Relaxed structures from a DFT study of an O vacancy near the interface of orthorhombic Hf0.5Zr0.5O2(100) on amorphous SiO2

They can include metastable forms and reference structures, such as a clean host or a free molecule. Learned potentials proposed many of the starting structures, and made any amorphous part.

A periodic cell (Hf25O173Si37Zr25, charge +1, net moment 1 μB), relaxed in r2SCAN:
260
Lattice="11.3069 0 0 0.0483 11.343 0 0 0 25.8547" pbc="T T T"
O 6.705 1.113 0.029
O 9.668 8.02 0.002
O 2.86 6.039 0.119
O 11.1 10.318 0.076
O 4.912 7.683 0.215
O 9.268 1.924 0.25
O 0.341 6.823 0.287
O 7.243 8.881 0.277
O 2.383 10.941 0.303
O 4.855 4.159 0.363
Zr 9.102 4.154 0.943
Zr 2.39 1.864 0.952
Hf 1.085 5.021 0.957
Hf 3.526 9.345 1.034
Zr 11.271 8.633 1.199
Zr 6.809 10.775 1.217
Hf 5.892 2.822 1.314
Zr 4.621 5.871 1.283
Hf 10.412 0.655 1.446
Hf 8.214 7.425 1.4
O 4.241 1.621 1.736
O 8.752 10.783 1.738
O 10.909 3.717 1.816
O 6.575 6.224 1.835
O 1.851 8.48 1.855
O 2.016 3.426 2.433
O 7.663 3.355 2.402
O 5.317 10.113 2.356
O 0.91 1.113 2.451
O 3.161 5.609 2.627
O 8.881 5.637 2.575
O 4.143 7.949 2.643
O 9.9 7.951 2.557
O 6.472 1.064 2.688
O 11 10.271 2.692
O 0.679 6.161 2.908
O 5.264 4.069 2.963
O 7.482 8.663 2.986
O 2.993 10.762 2.973
O 9.76 1.671 3.102
Zr 4.586 0.535 3.587
Zr 0.252 2.883 3.614
Zr 7.046 5.148 3.635
Zr 2.413 7.36 3.612
Zr 9.243 9.718 3.727
Hf 5.641 8.618 3.939
Hf 7.922 1.85 4.007
Hf 3.419 4.107 4.001
Hf 10.293 6.33 4.013
Hf 1.241 10.913 3.967
O 3.486 2.013 4.426
O 5.801 6.556 4.448
O 10.326 4.272 4.505
O 1.234 8.825 4.477
O 8.073 11.138 4.505
O 0.496 1.309 5.021
O 7.283 3.59 5.045
O 5.057 10.367 4.997
O 2.75 5.842 5.105
O 9.566 8.118 5.056
O 1.674 3.583 5.222
O 8.459 5.859 5.21
O 6.169 1.329 5.31
O 3.935 8.111 5.252
O 10.706 10.41 5.27
O 9.153 2.044 5.746
O 4.678 4.276 5.698
O 0.188 6.551 5.703
O 6.953 8.841 5.664
O 2.474 11.108 5.69
Zr 2.307 1.827 6.275
Zr 9.104 4.111 6.292
Zr 4.572 6.373 6.272
Zr 0.072 8.661 6.267
Zr 6.847 10.92 6.273
Hf 10.359 0.665 6.603
Hf 8.117 7.457 6.584
Hf 3.648 9.708 6.598
Hf 5.854 2.909 6.652
Hf 1.364 5.162 6.65
O 6.426 6.258 7.099
O 1.927 8.589 7.12
O 4.139 1.763 7.165
O 10.951 4.002 7.154
O 8.675 10.858 7.158
O 0.826 1.156 7.59
O 9.891 7.984 7.636
O 5.4 10.263 7.638
O 7.624 3.461 7.714
O 3.147 5.685 7.689
O 8.778 5.72 7.837
O 11.036 10.248 7.827
O 1.998 3.42 7.933
O 4.279 8.011 7.864
O 6.532 1.189 7.971
O 0.756 6.299 8.335
O 7.513 8.592 8.323
O 9.767 1.777 8.419
O 5.238 3.981 8.418
O 3.064 10.849 8.365
Zr 0.182 2.916 8.95
Zr 6.945 5.247 8.909
Zr 2.511 7.464 8.877
Zr 9.215 9.774 8.883
Zr 4.751 0.666 8.95
Hf 1.22 10.859 9.136
Hf 10.211 6.457 9.17
Hf 7.936 1.958 9.348
Hf 3.423 4.075 9.347
Hf 5.705 8.734 9.286
O 1.22 8.806 9.649
O 5.698 6.636 9.687
O 10.306 4.39 9.804
O 3.54 2 9.978
O 8.279 11.306 9.966
O 0.649 1.243 10.11
O 9.608 8.192 10.231
O 5.184 10.496 10.235
O 2.742 5.864 10.263
O 7.307 3.733 10.415
O 8.416 6.011 10.406
O 10.716 10.423 10.367
O 6.197 1.486 10.649
O 1.608 3.588 10.624
O 3.899 8.241 10.57
O 7.028 8.975 10.948
O 11.32 6.587 11.004
O 9.186 2.242 11.141
O 4.656 4.315 11.07
O 2.284 10.862 11.143
Zr 0.138 8.704 11.436
Zr 2.208 1.58 11.505
Zr 9.06 4.314 11.492
Zr 4.474 6.435 11.461
Hf 10.017 0.455 11.679
Zr 6.755 10.986 11.683
Hf 8.248 7.59 11.837
Hf 1.256 5.329 11.851
Hf 5.922 3.069 12.11
O 6.404 6.404 12.171
O 1.817 8.247 12.317
Hf 3.342 9.514 12.34
O 10.907 4.042 12.49
O 0.304 1.525 12.617
O 8.483 11.151 12.595
O 3.021 5.869 12.857
O 9.912 8.209 12.878
O 3.483 1.062 12.999
O 8.805 5.838 13.015
O 10.991 10.368 12.962
O 5.155 10.413 13.083
O 6.093 1.293 13.177
O 7.474 3.829 13.219
O 4.634 7.776 13.215
O 1.968 3.328 13.252
Si 0.35 2.936 13.375
O 7.308 8.326 13.536
O 4.615 3.494 13.641
Si 6.129 7.273 13.586
Si 4.794 0.52 13.789
O 0.808 5.893 13.79
Si 10.346 9.303 14.014
Si 7.826 5.165 14.143
O 2.691 9.904 14.217
Si 2.28 6.188 14.345
Si 3.216 3.585 14.385
O 6.524 6.057 14.636
O 11.189 2.789 14.859
O 0.291 8.756 14.864
O 9.183 9.573 15.107
O 2.914 4.949 15.192
O 2.515 7.497 15.25
Si 1.856 8.988 15.238
O 4.721 0.611 15.436
O 2.951 2.448 15.523
O 8.681 4.901 15.495
O 0.289 0.307 15.983
Si 11.145 1.843 16.146
Si 4.09 1.756 16.402
O 9.559 1.826 16.482
O 9.403 7.284 16.523
Si 9.152 8.899 16.586
Si 9.359 5.682 16.75
O 5.211 2.857 16.847
O 1.725 9.63 16.76
O 10.769 4.971 17.123
Si 0.424 10.517 17.175
O 0.665 2.648 17.285
O 7.695 9.178 17.308
O 10.384 9.611 17.388
O 3.527 1.38 17.9
O 7.56 2.692 17.904
Si 8.97 1.959 17.958
Si 6.101 3.204 18.115
Si 11.178 3.769 18.144
O 8.529 5.346 18.095
O 0.463 0.094 18.53
O 8.711 0.468 18.496
O 6.028 4.752 18.493
O 9.94 2.926 18.824
Si 7.02 8.829 18.756
O 7.031 7.243 18.877
Si 7.278 5.691 19.007
O 5.475 9.126 19.221
O 0.768 4.325 19.334
Si 3.902 1.636 19.441
O 5.599 2.199 19.492
O 1.251 6.924 19.666
O 7.936 9.638 19.829
Si 8.616 11.09 19.925
O 0.834 9.474 19.988
O 3.904 0.204 20.128
Si 0.289 10.966 20.067
O 3.212 2.726 20.398
Si 1.149 5.471 20.371
O 3.188 8.526 20.525
O 7.511 5.339 20.556
Si 1.603 8.219 20.578
O 10.063 10.98 20.584
Si 4.778 8.722 20.654
O 7.619 0.76 20.774
O 2.617 5.182 20.963
O 1.016 0.563 21.115
Si 6.516 1.846 21.072
O 5.05 4.415 21.115
Si 3.538 3.98 21.444
O 5.415 7.417 21.377
O 0.143 5.548 21.638
Si 4.339 0.004 21.694
Si 6.545 4.679 21.661
O 5.083 9.915 21.731
O 7.131 3.147 21.763
O 5.363 1.236 21.987
O 0.977 7.988 22.056
O 3.092 0.164 22.637
Si 1.558 0.675 22.627
Si 0.408 6.654 22.811
O 3.407 3.708 23.03
O 6.433 5.625 22.955
Si 5.511 6.984 22.952
O 1.416 2.193 23.148
O 4.069 6.735 23.603
O 10.365 6.794 23.672
O 0.913 11 23.674
O 1.604 6.252 23.802
O 6.247 8.159 23.794
Si 2.525 2.897 24.15
Si 2.803 6.985 24.636
O 3.319 1.772 24.963
O 2.639 8.514 25.12
Si 7.914 1.987 25.182
Si 10.178 6.477 25.271
Si 5.878 8.694 25.264
Si 1.026 11.145 25.272
O 1.867 3.623 25.486
O 10.68 4.835 25.521
O 7.414 3.479 25.615
O 5.191 10.127 25.571
O 0.542 1.284 25.795
O 8.629 5.93 25.809

A periodic cell (Hf25O173Si37Zr25, charge +2), relaxed in r2SCAN:
260
Lattice="11.3069 0 0 0.0483 11.343 0 0 0 25.8547" pbc="T T T"
O 9.674 7.944 0.033
O 2.861 6.056 0.1
O 11.175 10.237 0.123
O 9.422 1.967 0.244
O 4.91 7.683 0.178
O 7.259 8.786 0.203
O 0.371 6.808 0.256
O 2.442 10.95 0.306
O 4.861 4.261 0.374
Zr 2.373 1.868 0.948
Zr 9.148 4.16 1.007
Hf 1.141 5.048 0.975
Hf 3.551 9.339 1.001
Zr 4.595 5.962 1.312
Zr 11.284 8.551 1.256
Zr 6.901 10.579 1.285
Hf 8.206 7.391 1.393
Hf 10.505 0.578 1.49
Hf 5.772 2.956 1.452
O 4.221 1.692 1.779
O 8.841 10.766 1.774
O 10.915 3.81 1.871
O 6.571 6.233 1.867
O 1.88 8.504 1.861
O 7.644 3.41 2.417
O 5.273 10.134 2.37
O 0.927 1.111 2.479
O 6.543 1.075 2.488
O 1.993 3.42 2.451
O 3.084 5.607 2.6
O 8.893 5.649 2.585
O 4.166 7.92 2.628
O 9.84 7.971 2.588
O 11.046 10.247 2.734
O 0.654 6.278 2.892
O 7.43 8.804 2.859
O 5.234 4.138 3.013
O 3.003 10.803 3.023
O 9.765 1.7 3.054
Zr 4.603 0.551 3.576
Zr 0.241 2.887 3.646
Zr 2.416 7.39 3.625
Zr 7.065 5.187 3.683
Zr 9.263 9.737 3.755
Hf 7.93 1.865 3.983
Hf 3.369 4.124 4.027
Hf 10.296 6.356 4.041
Hf 5.628 8.651 3.951
Hf 1.265 10.92 4.014
O 3.484 2.025 4.435
O 10.334 4.297 4.516
O 5.823 6.6 4.46
O 1.245 8.839 4.502
O 8.054 11.168 4.466
O 0.489 1.32 5.038
O 7.284 3.603 5.042
O 5.051 10.392 5.008
O 2.74 5.861 5.103
O 9.565 8.128 5.069
O 6.156 1.355 5.227
O 1.661 3.597 5.233
O 8.46 5.873 5.219
O 3.934 8.133 5.245
O 10.697 10.422 5.285
O 6.985 8.873 5.617
O 9.156 2.052 5.712
O 4.667 4.299 5.695
O 0.19 6.567 5.715
O 2.462 11.12 5.731
Zr 2.308 1.84 6.298
Zr 9.104 4.119 6.31
Zr 4.567 6.391 6.287
Zr 0.072 8.676 6.298
Zr 6.842 10.952 6.262
Hf 10.354 0.681 6.623
Hf 5.846 2.925 6.645
Hf 8.11 7.479 6.601
Hf 3.649 9.723 6.621
Hf 1.357 5.18 6.674
O 6.421 6.276 7.095
O 1.928 8.602 7.132
O 8.669 10.863 7.139
O 4.146 1.767 7.155
O 10.948 4.013 7.16
O 0.827 1.17 7.605
O 9.889 7.994 7.643
O 5.412 10.274 7.633
O 7.618 3.474 7.705
O 3.144 5.702 7.692
O 8.773 5.733 7.837
O 11.03 10.266 7.838
O 6.533 1.207 7.932
O 1.998 3.433 7.935
O 4.279 8.023 7.862
O 0.753 6.311 8.343
O 7.505 8.599 8.31
O 9.759 1.794 8.403
O 5.234 3.988 8.404
O 3.07 10.858 8.378
Zr 6.941 5.256 8.917
Zr 2.512 7.478 8.896
Zr 9.206 9.787 8.892
Zr 4.761 0.679 8.955
Zr 0.185 2.926 8.965
Hf 10.206 6.466 9.183
Hf 1.222 10.869 9.152
Hf 7.932 1.966 9.348
Hf 5.704 8.742 9.295
Hf 3.424 4.083 9.359
O 5.695 6.643 9.684
O 1.212 8.817 9.652
O 10.304 4.399 9.803
O 8.252 11.313 9.935
O 3.535 2.006 9.971
O 0.636 1.253 10.122
O 9.602 8.204 10.231
O 5.181 10.507 10.232
O 2.738 5.873 10.267
O 7.307 3.74 10.408
O 8.413 6.019 10.407
O 10.706 10.435 10.374
O 6.19 1.497 10.632
O 1.609 3.597 10.624
O 3.898 8.251 10.566
O 7.028 8.983 10.939
O 11.313 6.596 11.01
O 9.187 2.245 11.128
O 4.658 4.324 11.064
O 2.275 10.872 11.148
Zr 0.132 8.714 11.446
Zr 2.21 1.59 11.515
Zr 9.058 4.321 11.496
Zr 4.469 6.446 11.468
Hf 10.037 0.47 11.693
Zr 6.753 10.994 11.681
Hf 8.246 7.598 11.845
Hf 1.252 5.341 11.862
Hf 5.92 3.079 12.116
O 6.398 6.417 12.171
O 1.817 8.249 12.311
Hf 3.336 9.524 12.357
O 10.907 4.048 12.489
O 0.314 1.535 12.627
O 8.485 11.161 12.575
O 3.021 5.878 12.862
O 9.91 8.218 12.88
O 3.488 1.068 12.996
O 8.802 5.846 13.013
O 10.99 10.373 12.971
O 5.157 10.421 13.082
O 6.095 1.3 13.167
O 7.475 3.839 13.213
O 4.63 7.789 13.215
O 1.968 3.342 13.255
Si 0.352 2.949 13.384
O 7.303 8.341 13.53
O 4.614 3.504 13.635
Si 6.125 7.284 13.589
Si 4.798 0.527 13.791
O 0.81 5.9 13.797
Si 10.344 9.307 14.025
Si 7.827 5.173 14.147
O 2.683 9.912 14.221
Si 3.218 3.595 14.39
Si 2.282 6.196 14.355
O 6.524 6.067 14.634
O 11.176 2.794 14.86
O 0.291 8.753 14.864
O 9.179 9.572 15.112
O 2.92 4.958 15.197
Si 1.851 8.995 15.25
O 2.518 7.507 15.254
O 4.725 0.62 15.434
O 2.954 2.454 15.518
O 8.684 4.903 15.491
O 0.261 0.306 15.986
Si 11.125 1.845 16.146
Si 4.09 1.762 16.404
O 9.539 1.848 16.48
O 9.405 7.281 16.521
Si 9.148 8.895 16.592
O 5.212 2.862 16.848
Si 9.358 5.68 16.752
O 1.717 9.642 16.766
O 10.767 4.969 17.129
Si 0.412 10.522 17.183
O 0.658 2.642 17.279
O 7.689 9.166 17.307
O 10.378 9.609 17.395
O 3.519 1.391 17.899
O 7.55 2.699 17.938
Si 8.96 1.965 17.962
Si 6.09 3.216 18.122
Si 11.177 3.761 18.144
O 8.518 5.34 18.088
O 0.455 0.1 18.539
O 8.709 0.467 18.484
O 6.015 4.766 18.495
O 9.94 2.923 18.829
Si 7.011 8.826 18.754
O 7.063 7.245 18.923
Si 7.278 5.687 19.014
O 5.45 9.102 19.185
O 0.779 4.306 19.33
Si 3.883 1.641 19.442
O 5.58 2.208 19.501
O 1.221 6.913 19.654
O 7.898 9.662 19.83
Si 8.601 11.101 19.917
O 0.797 9.464 19.98
O 3.877 0.205 20.123
Si 0.27 10.962 20.071
O 3.191 2.725 20.405
Si 1.141 5.461 20.361
O 3.156 8.522 20.5
O 7.511 5.298 20.556
Si 1.572 8.211 20.561
Si 4.748 8.706 20.614
O 10.044 10.986 20.586
O 7.623 0.789 20.764
O 2.611 5.193 20.961
O 1.005 0.537 21.136
Si 6.496 1.849 21.069
O 5.038 4.405 21.122
O 5.379 7.392 21.333
Si 3.522 3.983 21.441
O 0.132 5.527 21.63
Si 6.535 4.667 21.665
O 5.065 9.892 21.695
Si 4.378 11.328 21.679
O 7.104 3.132 21.809
O 5.356 1.212 21.98
O 0.951 7.977 22.044
O 3.1 0.144 22.649
Si 1.562 0.64 22.64
Si 0.39 6.639 22.795
O 6.42 5.634 22.947
Si 5.484 6.983 22.908
O 3.378 3.713 23.03
O 1.416 2.15 23.191
O 4.049 6.735 23.575
O 10.349 6.756 23.669
O 6.206 8.182 23.729
O 0.93 10.952 23.689
O 1.589 6.25 23.791
Si 2.528 2.891 24.156
Si 2.792 6.991 24.605
O 3.355 1.803 24.993
O 2.643 8.522 25.102
Si 5.875 8.691 25.209
Si 10.184 6.431 25.262
Si 1.071 11.079 25.281
O 7.263 0.388 25.384
Si 7.972 1.745 25.536
O 1.857 3.61 25.506
O 10.692 4.813 25.543
O 5.204 10.108 25.608
O 7.232 3.121 25.675
O 0.564 1.219 25.807
O 8.608 5.851 25.807

A periodic cell (Hf25O173Si37Zr25), relaxed in r2SCAN:
260
Lattice="11.3069 0 0 0.0483 11.343 0 0 0 25.8547" pbc="T T T"
O 6.688 1.133 0.069
O 2.853 6.023 0.119
O 11.073 10.337 0.063
O 4.905 7.658 0.216
O 9.222 1.944 0.31
O 0.327 6.813 0.293
O 7.233 8.88 0.294
O 2.362 10.929 0.305
O 4.833 4.113 0.368
Zr 9.069 4.089 0.9
Hf 1.059 5.004 0.95
Zr 2.402 1.859 0.955
Hf 3.524 9.342 1.036
Zr 11.263 8.647 1.178
Zr 6.81 10.815 1.182
Hf 5.966 2.781 1.26
Zr 4.623 5.821 1.269
Hf 10.374 0.695 1.42
Hf 8.214 7.411 1.398
O 4.242 1.598 1.728
O 8.746 10.773 1.75
O 10.908 3.697 1.817
O 6.566 6.219 1.831
O 1.839 8.466 1.848
O 5.331 10.12 2.35
O 0.906 1.12 2.445
O 2.027 3.429 2.431
O 7.675 3.355 2.435
O 9.91 7.948 2.545
O 3.172 5.617 2.633
O 8.873 5.64 2.579
O 4.134 7.97 2.649
O 6.476 1.073 2.707
O 11.004 10.265 2.684
O 0.68 6.14 2.916
O 5.267 4.078 2.964
O 7.495 8.623 3.014
O 2.989 10.754 2.967
O 9.768 1.656 3.137
Zr 4.587 0.537 3.563
Zr 0.253 2.884 3.602
Zr 7.041 5.144 3.621
Zr 2.409 7.358 3.599
Zr 9.241 9.722 3.704
Hf 5.643 8.622 3.927
Hf 1.232 10.918 3.948
Hf 7.924 1.854 4.011
Hf 3.434 4.106 3.988
Hf 10.284 6.326 3.997
O 3.488 2.01 4.428
O 10.322 4.269 4.513
O 5.796 6.558 4.456
O 1.236 8.825 4.478
O 8.072 11.132 4.513
O 0.5 1.31 5.023
O 5.058 10.37 4.993
O 7.282 3.595 5.061
O 2.753 5.842 5.106
O 9.568 8.119 5.051
O 1.677 3.583 5.224
O 8.458 5.861 5.216
O 6.173 1.331 5.323
O 3.934 8.115 5.255
O 10.703 10.413 5.264
O 4.677 4.276 5.707
O 0.184 6.549 5.704
O 6.945 8.84 5.679
O 2.47 11.107 5.689
O 9.15 2.046 5.765
Zr 0.073 8.66 6.249
Zr 2.31 1.826 6.262
Zr 9.105 4.115 6.286
Zr 4.575 6.376 6.259
Zr 6.848 10.918 6.265
Hf 10.364 0.664 6.592
Hf 5.86 2.912 6.649
Hf 1.367 5.163 6.638
Hf 8.119 7.458 6.573
Hf 3.65 9.71 6.584
O 6.427 6.26 7.106
O 1.927 8.59 7.121
O 4.14 1.766 7.17
O 10.953 4.003 7.16
O 8.676 10.862 7.165
O 0.826 1.16 7.588
O 9.89 7.988 7.636
O 5.397 10.267 7.637
O 7.626 3.465 7.726
O 3.147 5.687 7.69
O 8.781 5.723 7.84
O 11.04 10.248 7.821
O 2.001 3.421 7.937
O 4.28 8.015 7.867
O 6.534 1.191 7.981
O 0.757 6.3 8.337
O 7.515 8.596 8.331
O 9.771 1.776 8.431
O 5.241 3.986 8.426
O 3.065 10.852 8.366
Zr 4.749 0.669 8.942
Zr 0.183 2.918 8.942
Zr 6.946 5.253 8.903
Zr 2.509 7.466 8.866
Zr 9.219 9.777 8.873
Hf 1.219 10.863 9.125
Hf 10.212 6.462 9.164
Hf 7.937 1.963 9.345
Hf 3.423 4.082 9.338
Hf 5.705 8.739 9.278
O 5.698 6.642 9.692
O 1.222 8.809 9.651
O 10.308 4.394 9.808
O 3.545 2.004 9.983
O 8.289 11.311 9.979
O 0.658 1.245 10.106
O 9.609 8.196 10.232
O 5.189 10.501 10.232
O 2.743 5.868 10.264
O 7.307 3.738 10.421
O 8.416 6.016 10.407
O 10.72 10.427 10.362
O 1.609 3.592 10.63
O 3.899 8.247 10.577
O 6.2 1.49 10.655
O 11.32 6.59 11.005
O 7.025 8.978 10.956
O 9.184 2.248 11.148
O 4.655 4.319 11.074
O 2.287 10.864 11.144
Zr 0.138 8.709 11.429
Zr 2.208 1.584 11.5
Zr 9.062 4.319 11.489
Zr 4.476 6.438 11.458
Hf 10.006 0.456 11.67
Zr 6.756 10.99 11.68
Hf 1.256 5.331 11.846
Hf 8.247 7.593 11.834
Hf 5.922 3.072 12.105
O 6.406 6.405 12.174
O 1.813 8.252 12.323
Hf 3.34 9.515 12.331
O 10.907 4.046 12.494
O 0.3 1.526 12.61
O 8.481 11.155 12.604
O 3.018 5.871 12.856
O 9.912 8.211 12.878
O 3.477 1.066 13.004
O 8.805 5.84 13.018
O 10.989 10.372 12.957
O 5.151 10.414 13.079
O 6.088 1.295 13.179
O 7.473 3.829 13.224
O 4.634 7.773 13.22
O 1.964 3.326 13.262
Si 0.347 2.934 13.372
O 7.31 8.324 13.543
O 4.615 3.497 13.642
Si 6.13 7.272 13.587
Si 4.789 0.519 13.785
O 0.806 5.895 13.791
Si 10.346 9.308 14.009
Si 7.825 5.166 14.142
O 2.693 9.905 14.218
Si 2.278 6.189 14.342
Si 3.217 3.586 14.388
O 6.523 6.056 14.639
O 11.173 2.781 14.854
O 0.288 8.763 14.864
O 9.183 9.58 15.103
O 2.913 4.952 15.192
Si 1.855 8.99 15.235
O 2.51 7.497 15.251
O 4.716 0.601 15.434
O 2.96 2.454 15.533
O 8.679 4.905 15.497
O 0.295 0.309 15.984
Si 11.145 1.843 16.147
Si 4.098 1.749 16.406
O 9.563 1.816 16.5
O 9.395 7.291 16.523
Si 9.147 8.908 16.581
O 5.237 2.833 16.844
Si 9.353 5.688 16.751
O 1.723 9.629 16.761
O 10.763 4.977 17.125
Si 0.424 10.517 17.175
O 0.669 2.658 17.276
O 7.69 9.197 17.3
O 10.382 9.614 17.384
O 3.533 1.376 17.903
O 7.579 2.7 17.924
Si 8.982 1.955 17.979
Si 6.108 3.183 18.126
Si 11.186 3.776 18.143
O 8.526 5.356 18.098
O 0.456 0.095 18.531
O 8.717 0.467 18.521
O 6.024 4.736 18.488
Si 7.013 8.83 18.745
O 9.959 2.926 18.833
O 6.977 7.24 18.805
Si 7.257 5.698 18.99
O 5.482 9.151 19.241
O 0.783 4.34 19.322
Si 3.918 1.633 19.444
O 5.604 2.184 19.485
O 1.276 6.931 19.671
O 7.959 9.605 19.819
Si 8.62 11.065 19.941
O 0.861 9.479 19.982
O 3.914 0.203 20.136
Si 0.295 10.963 20.071
O 3.22 2.725 20.393
Si 1.162 5.476 20.373
O 7.493 5.398 20.546
Si 1.617 8.225 20.591
O 3.202 8.535 20.551
O 10.07 10.953 20.591
Si 4.791 8.739 20.677
O 7.602 0.711 20.787
O 2.624 5.177 20.967
O 1.014 0.569 21.112
Si 6.543 1.833 21.106
O 5.054 4.415 21.114
Si 3.546 3.973 21.448
O 5.43 7.431 21.389
Si 6.553 4.689 21.645
O 0.146 5.555 21.63
Si 4.344 0.019 21.707
O 7.17 3.17 21.689
O 5.097 9.933 21.751
O 5.354 1.265 21.996
O 0.969 7.993 22.057
O 3.085 0.169 22.633
Si 1.551 0.683 22.629
Si 0.406 6.653 22.815
O 3.413 3.7 23.032
O 6.438 5.619 22.951
Si 5.517 6.978 22.963
O 1.412 2.205 23.133
O 4.07 6.724 23.601
O 10.364 6.784 23.672
O 0.911 11.006 23.673
O 1.608 6.25 23.794
O 6.253 8.145 23.809
Si 2.521 2.893 24.15
Si 2.805 6.974 24.643
O 3.301 1.752 24.951
Si 7.934 1.946 24.954
O 2.633 8.503 25.118
Si 10.167 6.463 25.274
Si 5.873 8.678 25.281
Si 1.01 11.158 25.273
O 1.869 3.622 25.481
O 10.674 4.82 25.513
O 5.166 10.105 25.564
O 7.405 3.453 25.652
O 0.541 1.299 25.789
O 8.622 5.922 25.804
O 9.662 8.016 25.847
